Cubic KFeTa2O6 from first principles

KFeTa2O6 was built from KBaTa2O6 (Fm-3m; itself a constructed crystal) by replacing Ba by Fe.

Structure relaxed by r2SCAN in the program VASP. Also run on that structure: r2SCAN+SOC (VASP). Relaxed separately: PBEsol (VASP).

Computing times, on virtual CPUs of a shared Intel Xeon server
Method | k-points | One run
r2SCAN (VASP) | 7×7×7 | 14 min on 2 CPUs
PBEsol (VASP) | 7×7×7 | 3.5 min on 1 CPU
r2SCAN+SOC (VASP) | 7×7×7 | 5.3 min on 16 CPUs
MS2 (VASP) | 7×7×7 | 4.5 min on 2 CPUs
One run is the wall time to compute the 10-atom cell from scratch, at fixed geometry with those k-points, plus any analysis of its bands, orbitals and charges, which differs between methods.

A machine-learned potential finds that this structure, once disturbed, distorts and gains at least 55 meV per atom. r2SCAN often misses the gap of magnetic compounds like this one. The density of states is a broadened average over interpolated bands, and can be 20% or more from the value at the Fermi level itself. Bulk KFeTa2O6 was computed with parallel spins. At its relaxed geometry under PBEsol, one antiparallel start ends about 115 meV per magnetic atom lower, so the moment, gap and stability given are not the ground state's. A review of the runs doubts the density of states, spin moment per atom and formation energy from r2SCAN (VASP), as the run may have ended in a false, metastable or unconverged electronic or spin state.

Cubic, Fm-3m (No. 225), with a = 7.942 Å
O 24d (0, 1/4, 1/4)
K 4a (0, 0, 0)
Fe 4b (0, 0, 1/2)
Ta 8c (1/4, 1/4, 1/4)

Formation energy (eV/atom): r2SCAN gives −2.393, PBEsol gives −2.178
Spin moment per atom (μB): r2SCAN gives 0.33, PBEsol gives 0.34, r2SCAN+SOC gives 0.32
Volume per atom (Å³): r2SCAN gives 12.52, PBEsol gives 12.44
Bulk modulus (GPa): r2SCAN gives 227, PBEsol gives 213
Density of states at E_F (states/eV per atom): r2SCAN gives 0.65, PBEsol gives 0.85, r2SCAN+SOC gives 0.52
Shear modulus (GPa): r2SCAN gives 100, PBEsol gives 97

It has no band gap in r2SCAN, and the states at the Fermi level are mainly Fe d. With 9×9×9 k-points in place of 7×7×7, r2SCAN gives a density of states at E_F of 0.50 states/eV per atom. The hybrid HSE06 in the program VASP has no result, as it failed a test of convergence.

At 0 K, PBEsol finds it unstable in this magnetic order.